Relaxed structures from a DFT study of interstitial Li at the I2 stacking fault on (0001) in CdS (P63mc)

They can include metastable forms and reference structures, such as a clean host or a free molecule. Learned potentials proposed many of the starting structures, and made any amorphous part.

A guest at one site (Cd96LiS96, charge +1), relaxed in r2SCAN:
193
Lattice="12.4917 -7.2121 0 0 14.4242 0 -2.082 -1.202 27.0713" pbc="T T T"
Cd 0.001 0.001 0.002
Cd 4.163 0.001 0.004
Cd 8.324 0 -0.001
Cd 2.082 3.605 0.004
Cd 6.243 3.604 0.006
Cd 4.162 7.209 -0.001
S 6.237 -3.597 2.543
S 10.421 -3.604 2.542
S 10.397 3.609 2.54
S 0.003 7.2 2.543
S 8.324 7.2 2.54
S 2.089 10.827 2.542
S 0.004 0.002 2.558
S 4.163 0.006 2.561
S 8.322 0.002 2.555
S 2.086 3.603 2.561
S 6.24 3.603 2.562
S 4.163 7.206 2.555
Cd 10.399 -6.01 3.348
Cd 8.332 -2.412 3.348
Cd 10.418 1.202 3.347
Cd 2.077 8.422 3.348
Cd 6.25 8.421 3.347
Cd -0.005 12.011 3.348
Cd 4.163 -2.395 3.388
Cd 2.083 1.203 3.39
Cd 6.243 1.203 3.39
Cd 0.007 4.803 3.388
Cd 4.163 4.806 3.39
Cd 8.32 4.803 3.386
S 10.385 -6.01 5.905
S 8.339 -2.425 5.905
S 10.433 1.202 5.904
S 8.307 4.796 5.949
S 2.069 8.434 5.905
S 6.257 8.434 5.904
S -0.013 11.999 5.905
S 4.163 -2.381 5.95
S 2.077 1.2 5.959
S 6.249 1.2 5.959
S 0.02 4.796 5.95
S 4.163 4.812 5.959
Cd 6.248 -3.595 6.746
Cd 10.417 -3.615 6.746
Cd -0.032 -0.018 6.672
Cd 8.358 -0.018 6.673
Cd 10.401 3.597 6.746
Cd 0.011 7.209 6.746
Cd 4.163 7.247 6.672
Cd 8.315 7.209 6.746
Cd 2.078 10.829 6.746
Cd 4.163 0.013 6.793
Cd 2.093 3.599 6.793
Cd 6.234 3.599 6.792
S -0.144 -0.083 9.241
S 8.47 -0.083 9.241
S 4.163 7.378 9.241
S 10.458 -3.639 9.303
S 6.249 -3.548 9.303
S 10.36 3.573 9.303
S 0.052 7.186 9.303
S 8.274 7.185 9.303
S 2.077 10.877 9.303
S 4.163 0.104 9.378
S 2.171 3.554 9.378
S 6.155 3.554 9.378
Cd 4.163 -2.355 10.148
Cd 1.854 1.07 10.055
Cd 6.472 1.071 10.055
Cd 0.042 4.783 10.148
Cd 8.284 4.783 10.148
Cd 4.163 5.07 10.054
Cd 10.333 -6.026 10.156
Cd 8.379 -2.462 10.157
Cd 10.485 1.186 10.157
Cd 2.057 8.488 10.157
Cd 6.27 8.488 10.157
Cd -0.053 11.962 10.156
Li 4.162 2.405 10.923
S 2.149 1.241 12.624
S 6.178 1.241 12.624
S 4.163 4.73 12.624
S 10.418 -6.011 12.694
S 4.163 -2.398 12.688
S 8.323 -2.397 12.695
S 10.4 1.201 12.695
S 0.005 4.805 12.688
S 8.322 4.805 12.688
S 2.086 8.407 12.695
S 6.24 8.407 12.695
S 0.003 12.028 12.694
Cd 8.327 -4.808 13.543
Cd 2.089 -1.18 13.515
Cd 6.237 -1.18 13.515
Cd 10.414 -1.205 13.542
Cd 0.023 2.4 13.515
Cd 8.304 2.399 13.516
Cd 2.097 5.992 13.515
Cd 6.23 5.991 13.516
Cd 10.404 6.007 13.541
Cd -0.001 9.616 13.543
Cd 4.163 9.622 13.542
Cd 4.163 2.404 13.769
S 8.327 -4.809 16.08
S 2.078 -1.19 16.058
S 6.249 -1.19 16.058
S 10.416 -1.206 16.081
S 0.008 2.395 16.058
S 8.318 2.394 16.059
S 2.094 6.007 16.058
S 6.232 6.006 16.059
S 10.402 6.006 16.08
S -0.001 9.616 16.08
S 4.163 9.624 16.081
S 4.163 2.404 16.223
Cd 6.248 -3.596 16.918
Cd 10.416 -3.615 16.918
Cd -0.008 -0.004 16.928
Cd 8.334 -0.004 16.93
Cd 10.401 3.598 16.918
Cd 0.01 7.209 16.918
Cd 4.163 7.22 16.93
Cd 8.316 7.209 16.918
Cd 2.078 10.828 16.918
Cd 4.163 -0.052 16.965
Cd 2.036 3.632 16.965
Cd 6.29 3.631 16.967
S 6.246 -3.602 19.46
S 10.412 -3.61 19.461
S -0.003 -0.001 19.467
S 4.163 -0.01 19.495
S 8.328 -0.001 19.469
S 2.073 3.611 19.495
S 6.253 3.61 19.497
S 10.406 3.603 19.46
S 0.003 7.211 19.46
S 4.163 7.214 19.469
S 8.323 7.211 19.46
S 2.08 10.822 19.461
Cd 8.327 -4.809 20.301
Cd 2.072 -1.207 20.322
Cd 6.254 -1.207 20.323
Cd 10.414 -1.205 20.303
Cd -0.009 2.398 20.321
Cd 4.162 2.403 20.31
Cd 8.336 2.398 20.323
Cd 2.081 6.02 20.323
Cd 6.245 6.021 20.323
Cd 10.404 6.007 20.302
Cd -0.001 9.616 20.301
Cd 4.163 9.622 20.303
S 8.327 -4.809 22.848
S 10.411 -1.203 22.849
S 10.409 6.01 22.849
S -0.001 9.616 22.848
S 4.163 9.618 22.849
S 2.078 -1.201 22.863
S 6.246 -1.203 22.864
S -0.001 2.401 22.863
S 4.161 2.402 22.856
S 8.33 2.402 22.865
S 2.081 6.011 22.864
S 6.245 6.013 22.865
Cd 6.246 -3.609 23.69
Cd 10.407 -3.606 23.685
Cd -0.005 -0.003 23.697
Cd 4.162 0 23.694
Cd 8.331 -0.004 23.694
Cd 2.081 3.605 23.694
Cd 6.243 3.604 23.686
Cd 10.413 3.608 23.69
Cd -0.003 7.214 23.69
Cd 4.162 7.217 23.694
Cd 8.331 7.214 23.69
Cd 2.08 10.816 23.685
S 6.246 -3.606 26.24
S 10.414 -3.61 26.234
S -0.001 0 26.246
S 4.161 0.001 26.244
S 8.327 -0.003 26.243
S 2.081 3.604 26.244
S 6.238 3.602 26.236
S 10.409 3.608 26.24
S 0 7.213 26.24
S 4.161 7.214 26.243
S 8.329 7.21 26.24
S 2.081 10.824 26.234
Cd 4.16 -4.804 27.06
Cd 8.331 -4.807 27.059
Cd 8.323 2.405 27.057
Cd -2.081 6.005 27.06
Cd 6.245 6.006 27.057
Cd 0.002 9.619 27.059

A guest at one site (Cd96LiS96, charge +1), relaxed in r2SCAN:
193
Lattice="12.4917 -7.2121 0 0 14.4242 0 -2.082 -1.202 27.0713" pbc="T T T"
Cd 6.255 -3.609 0.005
Cd 10.408 -3.605 0.005
Cd 0.001 0 0.012
Cd 4.168 -0.001 0.014
Cd 8.337 0 0.013
Cd 2.083 3.61 0.014
Cd 6.254 3.611 0.015
Cd 10.421 3.607 0.005
Cd 0.003 7.221 0.005
Cd 4.169 7.22 0.013
Cd 8.335 7.221 0.005
Cd 2.082 10.815 0.005
S 6.252 -3.605 2.547
S 10.412 -3.604 2.548
S 10.416 3.608 2.547
S 0.004 7.217 2.547
S 8.333 7.216 2.547
S 2.085 10.819 2.548
S 0.004 0.002 2.551
S 4.168 0.002 2.554
S 8.334 0.002 2.553
S 2.086 3.608 2.554
S 6.252 3.609 2.555
S 4.169 7.216 2.553
Cd 10.414 -6.007 3.385
Cd 4.169 -2.404 3.382
Cd 8.332 -2.403 3.388
Cd 2.086 1.204 3.388
Cd 6.251 1.204 3.386
Cd 10.416 1.206 3.387
Cd 0.002 4.812 3.382
Cd 4.168 4.812 3.386
Cd 8.336 4.813 3.384
Cd 2.085 8.417 3.388
Cd 6.252 8.417 3.387
Cd 0.005 12.022 3.385
S 10.416 -6.008 5.931
S 4.169 -2.401 5.929
S 8.332 -2.402 5.934
S 2.086 1.204 5.934
S 6.249 1.203 5.932
S 10.415 1.205 5.934
S 0.005 4.811 5.929
S 4.167 4.81 5.932
S 8.334 4.811 5.932
S 2.086 8.416 5.934
S 6.251 8.417 5.934
S 0.004 12.024 5.931
Cd 6.248 -3.603 6.761
Cd 10.416 -3.604 6.756
Cd 0.005 0.003 6.763
Cd 4.168 0.002 6.762
Cd 8.332 0.003 6.761
Cd 2.085 3.608 6.762
Cd 6.25 3.608 6.754
Cd 10.416 3.609 6.761
Cd 0.004 7.213 6.761
Cd 4.169 7.213 6.761
Cd 8.334 7.215 6.761
Cd 2.087 10.822 6.756
S 6.246 -3.602 9.313
S 10.417 -3.605 9.308
S 0.006 0.003 9.316
S 4.167 0.003 9.315
S 8.329 0.005 9.313
S 2.086 3.607 9.315
S 6.248 3.607 9.307
S 10.418 3.61 9.313
S 0.004 7.21 9.313
S 4.169 7.21 9.313
S 8.336 7.217 9.313
S 2.087 10.824 9.308
Cd 10.417 -6.005 10.135
Cd 4.165 -2.4 10.136
Cd 8.335 -2.403 10.119
Cd 2.087 1.204 10.138
Cd 6.247 1.207 10.134
Cd 10.414 1.204 10.129
Cd 0.004 4.806 10.136
Cd 4.169 4.806 10.134
Cd 8.33 4.809 10.119
Cd 2.087 8.419 10.119
Cd 6.25 8.416 10.129
Cd 0.008 12.024 10.135
S 10.421 -6.005 12.696
S 4.162 -2.397 12.696
S 8.344 -2.409 12.677
S 2.086 1.204 12.7
S 6.243 1.207 12.695
S 10.414 1.204 12.687
S 0.006 4.803 12.696
S 4.167 4.803 12.695
S 8.32 4.803 12.677
S 2.086 8.43 12.677
S 6.25 8.416 12.687
S 0.01 12.027 12.696
Cd 8.331 -4.809 13.508
Cd 2.086 -1.195 13.528
Cd 6.263 -1.207 13.475
Cd 10.416 -1.197 13.508
Cd 0.008 2.404 13.528
Cd 4.164 2.404 13.528
Cd 8.333 2.403 13.508
Cd 2.087 6.027 13.475
Cd 6.248 6.014 13.508
Cd 10.401 6.005 13.475
Cd 0.002 9.619 13.508
Cd 4.171 9.619 13.508
S 6.315 -1.237 16.042
S 10.349 5.975 16.042
S 2.086 6.087 16.042
S 8.347 -4.814 16.066
S 2.086 -1.166 16.106
S 10.428 -1.208 16.066
S 0.033 2.39 16.106
S 4.139 2.389 16.106
S 8.317 2.398 16.066
S 6.236 6.004 16.066
S 0.005 9.635 16.066
S 4.168 9.635 16.066
Cd -0.102 -0.059 16.827
Cd 4.275 -0.059 16.827
Cd 2.086 3.731 16.827
Cd 6.264 -3.633 16.907
Cd 10.423 -3.609 16.898
Cd 8.364 0.005 16.907
Cd 6.241 3.603 16.898
Cd 10.4 3.579 16.907
Cd -0.014 7.241 16.907
Cd 4.186 7.241 16.907
Cd 8.3 7.217 16.907
Cd 2.086 10.831 16.898
Li 2.087 1.205 18.608
S 0.082 0.047 19.429
S 4.092 0.047 19.429
S 2.087 3.52 19.429
S 6.218 -3.59 19.455
S 10.376 -3.582 19.45
S 8.304 0.023 19.455
S 6.289 3.63 19.45
S 10.447 3.622 19.455
S 0 7.18 19.455
S 4.173 7.18 19.455
S 8.36 7.235 19.455
S 2.087 10.777 19.45
Cd 8.3 -4.786 20.308
Cd 6.233 -1.19 20.291
Cd 10.381 -1.181 20.308
Cd 8.365 2.426 20.308
Cd 2.086 5.992 20.291
Cd 6.283 6.031 20.308
Cd 10.432 6.023 20.291
Cd 0.005 9.581 20.308
Cd 4.168 9.581 20.308
Cd 2.087 -1.318 20.383
Cd -0.097 2.466 20.383
Cd 4.271 2.466 20.384
S 8.327 -4.8 22.845
S 6.239 -1.192 22.826
S 10.407 -1.197 22.845
S 8.338 2.412 22.846
S 2.087 5.999 22.826
S 6.258 6.015 22.846
S 10.426 6.02 22.826
S 0.007 9.611 22.845
S 4.167 9.611 22.845
S 2.087 -1.209 22.888
S -0.003 2.412 22.888
S 4.177 2.411 22.888
Cd 6.243 -3.599 23.688
Cd 10.392 -3.59 23.714
Cd -0.003 -0.002 23.717
Cd 4.177 -0.002 23.718
Cd 8.325 0.007 23.688
Cd 2.087 3.618 23.718
Cd 6.273 3.622 23.714
Cd 10.423 3.613 23.688
Cd 0.004 7.206 23.688
Cd 4.169 7.206 23.688
Cd 8.34 7.22 23.688
Cd 2.087 10.795 23.714
S 6.248 -3.601 26.227
S 10.411 -3.601 26.246
S 0.004 0.002 26.247
S 4.169 0.002 26.249
S 8.329 0.003 26.228
S 2.087 3.609 26.249
S 6.254 3.611 26.246
S 10.417 3.611 26.228
S 0.006 7.211 26.227
S 4.167 7.211 26.228
S 8.336 7.215 26.228
S 2.087 10.816 26.246

A guest at one site (Cd96LiS96, charge +1), relaxed in r2SCAN:
193
Lattice="12.4917 -7.2121 0 0 14.4242 0 -2.082 -1.202 27.0713" pbc="T T T"
Cd 10.41 -3.61 0.006
Cd -0.001 -0.001 0.012
Cd 4.161 0 0.006
Cd 2.081 3.602 0.006
Cd 10.412 3.606 0.007
Cd 8.33 7.213 0.007
Cd 2.079 10.82 0.006
S 6.245 -3.607 2.545
S 8.327 0 2.546
S 6.245 3.605 2.545
S -0.001 7.212 2.545
S 4.164 7.212 2.546
S 10.409 -3.613 2.559
S 0 0 2.568
S 4.158 0.003 2.559
S 2.082 3.6 2.559
S 10.415 3.608 2.56
S 8.332 7.215 2.56
S 2.076 10.82 2.559
Cd 10.412 -6.012 3.395
Cd 4.166 -2.406 3.366
Cd 8.325 -2.403 3.366
Cd 2.079 1.2 3.394
Cd 6.248 1.203 3.366
Cd 10.409 1.199 3.367
Cd 0 4.81 3.366
Cd 4.165 4.809 3.366
Cd 8.325 4.806 3.365
Cd 2.082 8.411 3.366
Cd 6.243 8.415 3.367
Cd 0 12.023 3.395
S 4.169 -2.407 5.922
S 8.322 -2.401 5.922
S 6.251 1.205 5.922
S 10.41 1.196 5.923
S 0 4.814 5.922
S 4.169 4.811 5.922
S 8.322 4.805 5.922
S 2.082 8.408 5.922
S 6.24 8.417 5.923
S 10.413 -6.013 5.961
S 2.078 1.2 5.961
S 0 12.024 5.961
Cd 10.407 -3.59 6.732
Cd 4.179 -0.006 6.732
Cd 8.328 0 6.748
Cd 2.084 3.622 6.732
Cd 10.396 3.595 6.732
Cd 4.164 7.212 6.748
Cd 8.312 7.206 6.732
Cd 2.095 10.807 6.732
Cd 6.249 -3.608 6.75
Cd 0 0 6.768
Cd 6.243 3.604 6.75
Cd 0 7.215 6.75
S 6.253 -3.61 9.307
S 10.408 -3.573 9.295
S 4.194 -0.016 9.295
S 8.328 0 9.305
S 2.083 3.639 9.295
S 6.239 3.602 9.307
S 10.381 3.588 9.295
S 0 7.219 9.307
S 4.164 7.212 9.305
S 8.298 7.196 9.295
S 2.111 10.8 9.295
S 0 0 9.395
Cd 10.317 -5.957 10.06
Cd 4.176 -2.411 10.139
Cd 8.316 -2.393 10.141
Cd 6.262 1.206 10.141
Cd 10.406 1.186 10.141
Cd 2.175 1.255 10.06
Cd 0 4.822 10.139
Cd 4.176 4.819 10.141
Cd 8.316 4.801 10.138
Cd 2.086 8.398 10.141
Cd 6.23 8.418 10.141
Cd 0 11.913 10.06
Li 0 0 11.846
S 10.481 -6.051 12.666
S 4.204 -2.428 12.689
S 8.359 -2.419 12.692
S 2.011 1.161 12.666
S 6.217 1.182 12.692
S 10.407 1.236 12.692
S 4.133 4.792 12.692
S 8.288 4.784 12.688
S 0 4.854 12.689
S 2.085 8.448 12.692
S 6.275 8.394 12.692
S 0 12.101 12.666
Cd 8.344 -4.818 13.535
Cd 6.281 -1.219 13.548
Cd 10.407 -1.164 13.547
Cd 4.148 2.394 13.536
Cd 8.296 2.382 13.547
Cd 2.085 6.048 13.548
Cd 6.211 5.993 13.547
Cd 0 9.634 13.536
Cd 4.196 9.594 13.547
Cd 2.182 -1.26 13.615
Cd 0 2.519 13.615
Cd 10.31 5.952 13.614
S 8.346 -4.819 16.072
S 2.089 -1.207 16.121
S 6.253 -1.209 16.086
S 10.412 -1.193 16.086
S 0 2.412 16.121
S 4.145 2.393 16.072
S 8.318 2.4 16.086
S 2.08 6.019 16.086
S 6.238 6.003 16.086
S 10.402 6.005 16.12
S 0 9.636 16.072
S 4.173 9.612 16.086
Cd 6.26 -3.615 16.93
Cd 0 -0.001 16.946
Cd 8.328 -0.001 16.944
Cd 6.231 3.597 16.93
Cd 0 7.228 16.931
Cd 4.164 7.211 16.944
Cd 10.4 -3.588 16.951
Cd 4.185 -0.001 16.952
Cd 2.092 3.624 16.952
Cd 10.399 3.587 16.951
Cd 8.307 7.211 16.951
Cd 2.093 10.799 16.951
S 6.25 -3.61 19.47
S 10.407 -3.604 19.485
S -0.001 -0.001 19.481
S 4.167 -0.001 19.486
S 8.328 -0.001 19.481
S 2.084 3.608 19.486
S 6.241 3.602 19.47
S 10.408 3.602 19.484
S -0.001 7.216 19.47
S 4.164 7.211 19.481
S 8.324 7.211 19.484
S 2.083 10.814 19.485
Cd 8.327 -4.809 20.327
Cd 2.083 -1.204 20.32
Cd 6.249 -1.209 20.321
Cd 10.412 -1.198 20.322
Cd -0.001 2.404 20.32
Cd 4.165 2.404 20.328
Cd 8.321 2.403 20.321
Cd 2.079 6.015 20.321
Cd 6.243 6.003 20.321
Cd 10.408 6.008 20.321
Cd -0.001 9.614 20.327
Cd 4.17 9.615 20.322
S 8.328 -4.811 22.867
S 2.08 -1.203 22.862
S 6.246 -1.205 22.863
S 10.41 -1.203 22.864
S -0.001 2.402 22.862
S 4.164 2.404 22.868
S 8.326 2.405 22.863
S 2.08 6.011 22.863
S 6.246 6.007 22.863
S 10.409 6.009 22.863
S -0.001 9.617 22.867
S 4.164 9.616 22.864
Cd 6.247 -3.608 23.7
Cd 10.41 -3.607 23.7
Cd -0.001 -0.002 23.7
Cd 4.163 -0.003 23.696
Cd 8.327 0 23.696
Cd 2.079 3.606 23.696
Cd 6.247 3.606 23.704
Cd 10.408 3.606 23.7
Cd -0.001 7.213 23.7
Cd 4.165 7.21 23.696
Cd 8.328 7.209 23.7
Cd 2.082 10.818 23.7
S 6.248 -3.608 26.246
S 10.409 -3.609 26.247
S -0.003 -0.002 26.247
S 4.16 -0.003 26.243
S 8.327 0.003 26.243
S 2.078 3.604 26.243
S 10.409 3.608 26.248
S -0.001 7.215 26.246
S 4.166 7.209 26.243
S 8.33 7.209 26.248
S 2.079 10.819 26.247
S 6.248 3.607 26.25
Cd 6.245 -1.202 27.065
Cd 10.408 -1.203 27.065
Cd 4.162 2.403 27.064
Cd 2.082 6.009 27.065
Cd 4.163 9.615 27.065

A guest at one site (Cd96LiS96, charge +1), relaxed in r2SCAN:
193
Lattice="12.4917 -7.2121 0 0 14.4242 0 -2.082 -1.202 27.0713" pbc="T T T"
Cd 0.002 0.001 -0.001
Cd 4.163 0.002 0.007
Cd 8.324 0.002 0
Cd 2.083 3.605 0.007
Cd 6.244 3.605 0.006
Cd 4.163 7.208 0
S 6.252 -3.614 2.536
S 10.399 -3.608 2.536
S 10.419 3.604 2.537
S -0.004 7.221 2.536
S 8.33 7.221 2.537
S 2.075 10.81 2.536
S 0.006 0.004 2.559
S 4.163 -0.001 2.57
S 8.32 0.004 2.559
S 2.081 3.606 2.57
S 6.245 3.606 2.569
S 4.163 7.204 2.559
Cd 4.163 -2.423 3.33
Cd -0.017 4.817 3.33
Cd 8.343 4.817 3.33
Cd 10.41 -6.008 3.364
Cd 8.324 -2.405 3.364
Cd 2.081 1.202 3.389
Cd 6.245 1.202 3.389
Cd 10.408 1.204 3.364
Cd 4.163 4.808 3.389
Cd 2.079 8.412 3.364
Cd 6.247 8.412 3.364
Cd 0.002 12.019 3.364
S 10.424 -6 5.923
S 4.163 -2.483 5.897
S 8.311 -2.396 5.923
S 10.394 1.212 5.923
S -0.069 4.847 5.897
S 8.396 4.847 5.897
S 2.08 8.396 5.923
S 6.246 8.396 5.923
S 0.015 12.028 5.923
S 2.11 1.218 5.966
S 6.217 1.218 5.966
S 4.163 4.775 5.966
Cd 4.163 -0.126 6.674
Cd 1.973 3.669 6.674
Cd 6.354 3.669 6.674
Cd 6.263 -3.634 6.761
Cd 10.376 -3.608 6.761
Cd 0.008 0.004 6.751
Cd 8.319 0.004 6.751
Cd 10.442 3.604 6.761
Cd -0.016 7.241 6.761
Cd 4.163 7.202 6.751
Cd 8.343 7.241 6.761
Cd 2.064 10.79 6.761
Li 4.164 2.404 8.447
S 6.249 -3.572 9.309
S 10.437 -3.626 9.309
S -0.041 -0.024 9.305
S 8.368 -0.024 9.305
S 4.163 0.088 9.277
S 2.158 3.562 9.277
S 6.169 3.562 9.278
S 10.381 3.586 9.309
S 0.031 7.198 9.309
S 8.296 7.197 9.309
S 4.163 7.259 9.305
S 2.078 10.852 9.309
Cd 4.164 -2.382 10.144
Cd 0.018 4.797 10.144
Cd 8.308 4.797 10.144
Cd 10.376 -6.027 10.161
Cd 8.359 -2.424 10.162
Cd 1.98 1.143 10.228
Cd 6.347 1.143 10.229
Cd 10.442 1.185 10.162
Cd 4.163 4.925 10.229
Cd 2.08 8.451 10.162
Cd 6.247 8.451 10.162
Cd -0.032 12 10.161
S 10.401 -6.017 12.7
S 4.164 -2.382 12.681
S 8.337 -2.408 12.7
S 2.074 1.198 12.734
S 6.253 1.198 12.734
S 10.417 1.195 12.7
S 0.019 4.797 12.681
S 4.163 4.816 12.734
S 8.308 4.796 12.681
S 2.083 8.424 12.7
S 6.243 8.424 12.7
S -0.011 12.016 12.7
Cd 10.425 -1.212 13.541
Cd 10.393 6 13.541
Cd 4.163 9.635 13.541
Cd 8.327 -4.808 13.558
Cd 2.071 -1.221 13.562
Cd 6.256 -1.22 13.563
Cd -0.022 2.403 13.562
Cd 4.163 2.404 13.558
Cd 8.349 2.403 13.563
Cd 2.071 6.029 13.563
Cd 6.256 6.028 13.563
Cd 0 9.616 13.558
S 8.327 -4.808 16.096
S 2.08 -1.205 16.096
S 6.246 -1.205 16.097
S 10.414 -1.205 16.082
S -0.004 2.404 16.096
S 4.163 2.404 16.094
S 8.33 2.404 16.097
S 2.079 6.012 16.097
S 6.247 6.012 16.097
S 10.404 6.007 16.082
S -0.001 9.616 16.095
S 4.163 9.622 16.082
Cd 6.244 -3.61 16.942
Cd 10.407 -3.604 16.942
Cd -0.007 -0.004 16.933
Cd 4.163 -0.001 16.938
Cd 8.334 -0.004 16.934
Cd 2.08 3.606 16.938
Cd 6.246 3.606 16.939
Cd 10.412 3.608 16.942
Cd -0.004 7.213 16.942
Cd 4.163 7.219 16.934
Cd 8.331 7.213 16.942
Cd 2.082 10.815 16.942
S 6.244 -3.607 19.483
S 10.41 -3.606 19.483
S -0.001 0 19.475
S 4.162 0 19.479
S 8.328 -0.001 19.476
S 2.081 3.604 19.479
S 6.244 3.605 19.48
S 10.41 3.607 19.483
S -0.002 7.212 19.483
S 4.163 7.213 19.476
S 8.328 7.212 19.483
S 2.082 10.818 19.483
Cd 8.328 -4.808 20.317
Cd 2.08 -1.201 20.316
Cd 6.245 -1.201 20.312
Cd 10.408 -1.202 20.319
Cd 0 2.402 20.316
Cd 4.162 2.403 20.317
Cd 8.327 2.403 20.314
Cd 2.082 6.009 20.312
Cd 6.244 6.01 20.314
Cd 10.411 6.011 20.317
Cd 0 9.616 20.317
Cd 4.162 9.615 20.319
S 8.328 -4.807 22.864
S 2.081 -1.2 22.864
S 6.241 -1.2 22.859
S 10.408 -1.204 22.865
S 0.001 2.403 22.864
S 4.162 2.403 22.864
S 8.326 2.405 22.861
S 2.082 6.005 22.859
S 6.245 6.009 22.861
S 10.413 6.012 22.863
S 0.001 9.616 22.864
S 4.162 9.616 22.865
Cd 6.245 -3.603 23.686
Cd 10.412 -3.608 23.693
Cd 0.001 0.001 23.698
Cd 4.162 0 23.696
Cd 8.324 -0.001 23.686
Cd 2.081 3.604 23.696
Cd 6.243 3.605 23.692
Cd 10.409 3.607 23.686
Cd 0.002 7.21 23.686
Cd 4.161 7.21 23.686
Cd 8.328 7.211 23.686
Cd 2.081 10.821 23.693
S 6.244 -3.601 26.238
S 10.413 -3.609 26.246
S 8.322 -0.002 26.238
S 6.241 3.603 26.245
S 10.41 3.611 26.238
S 0.004 7.208 26.238
S 4.159 7.208 26.238
S 8.332 7.21 26.238
S 2.081 10.823 26.246
S 0.002 0.002 26.252
S 4.16 0.001 26.25
S 2.081 3.602 26.25
Cd 8.323 -4.809 27.051
Cd 10.408 -1.199 27.051
Cd 8.33 2.403 27.052
Cd 6.246 6.013 27.052
Cd -0.003 9.613 27.051
Cd 4.166 9.613 27.051
